Relaxed surfaces of Ta6B4C5 (C2/m)

Miller indices refer to the conventional cell with roughly a = 5.4 Å, b = 3.1 Å, c = 18.2 Å, beta = 97.6°. A slab's termination, or an adsorbate's site, needn't be the most stable one. Unless it was free, the lattice is the bulk crystal's, which may come from another functional.

A (001) slab (4 B, 5 C and 6 Ta atoms), relaxed in r2SCAN:
15
Lattice="3.1249 0 0 -1.5624 2.7041 0 0 0 31.3165" pbc="T T F"
B 1.562 0.895 7.547
B 1.562 2.697 7.569
Ta 0 1.797 9.212
C 1.562 0.896 10.491
Ta 1.562 2.699 11.724
C 0 1.8 13.057
Ta 1.562 0.901 14.4
C 0 0 15.658
Ta 0 1.803 16.917
C 1.562 0.905 18.259
Ta 0 0.005 19.593
C 0 1.808 20.825
Ta 1.562 0.907 22.105
B 0 0.007 23.748
B 0 1.809 23.77
